Relaxed point defects in Tl4Ru4O13 (F-43m)

Each is one defect in a periodic cell, named by the atoms that it adds and removes. Nearby atoms may have rearranged, and its site needn't be the most stable one. Unless it was free, the lattice is the bulk crystal's, which may come from another functional.

One O vacancy (O51Ru16Tl16), relaxed in r2SCAN:
83
Lattice="-10.2127 0 0 0 -10.2341 0 0 0 10.2507" pbc="T T T"
O -7.143 -10.232 0.002
O -3.088 -10.229 0.006
O -5.104 -8.266 0.008
O -0.002 -7.085 0.008
O -8.176 -5.12 0.002
O -2.019 -5.122 0.005
O -10.202 -3.178 0.013
O -5.117 -1.939 0.013
O -7.66 -7.676 0.575
O -2.553 -2.559 0.634
Ru -6.392 -8.953 1.286
Tl -1.254 -8.986 1.257
Ru -8.927 -6.398 1.286
Tl -3.853 -6.365 1.256
Tl -6.357 -3.861 1.256
Ru -1.279 -3.842 1.288
Tl -8.962 -1.256 1.256
Ru -3.827 -1.275 1.289
O -5.102 -10.226 1.989
O -0.005 -5.126 1.989
O -7.66 -9.708 2.563
O -9.609 -7.676 2.563
O -5.71 -7.676 2.563
O -2.553 -7.675 2.563
O -7.66 -5.644 2.563
O -2.553 -4.6 2.563
O -7.66 -2.559 2.563
O -4.527 -2.559 2.563
O -0.579 -2.559 2.563
O -2.553 -0.517 2.563
O -0.005 -10.226 3.136
O -5.101 -5.126 3.136
Ru -8.927 -8.953 3.84
Ru -6.392 -6.398 3.84
Ru -3.827 -3.842 3.837
Ru -1.279 -1.275 3.837
Tl -3.853 -8.986 3.869
Tl -1.253 -6.365 3.869
Tl -8.962 -3.861 3.869
Tl -6.357 -1.256 3.869
O -2.553 -2.559 4.491
O -7.659 -7.676 4.551
O -8.176 -10.232 5.124
O -2.019 -10.229 5.12
O -0.002 -8.266 5.118
O -5.104 -7.085 5.118
O -7.143 -5.12 5.124
O -3.087 -5.122 5.12
O -5.117 -3.178 5.112
O -10.202 -1.939 5.112
O -2.553 -7.676 5.701
O -7.66 -2.559 5.677
Tl -6.357 -8.984 6.384
Ru -1.276 -8.948 6.405
Tl -8.962 -6.367 6.384
Ru -3.83 -6.404 6.405
Ru -6.394 -3.84 6.406
Tl -1.267 -3.85 6.399
Ru -8.925 -1.277 6.406
Tl -3.841 -1.265 6.397
O -10.2 -10.225 7.087
O -5.119 -5.127 7.087
O -2.553 -9.672 7.688
O -7.66 -7.675 7.688
O -4.521 -7.676 7.688
O -0.585 -7.676 7.688
O -2.553 -5.68 7.688
O -7.66 -4.595 7.688
O -9.558 -2.559 7.688
O -5.761 -2.559 7.688
O -7.66 -0.522 7.688
O -5.119 -10.225 8.289
O -10.2 -5.127 8.289
Tl -8.962 -8.984 8.992
Ru -3.83 -8.948 8.971
Tl -6.357 -6.367 8.992
Ru -1.276 -6.404 8.971
Ru -8.925 -3.84 8.97
Tl -3.839 -3.85 8.977
Ru -6.394 -1.277 8.97
Tl -1.265 -1.265 8.979
O -2.553 -7.676 9.675
O -7.659 -2.559 9.699
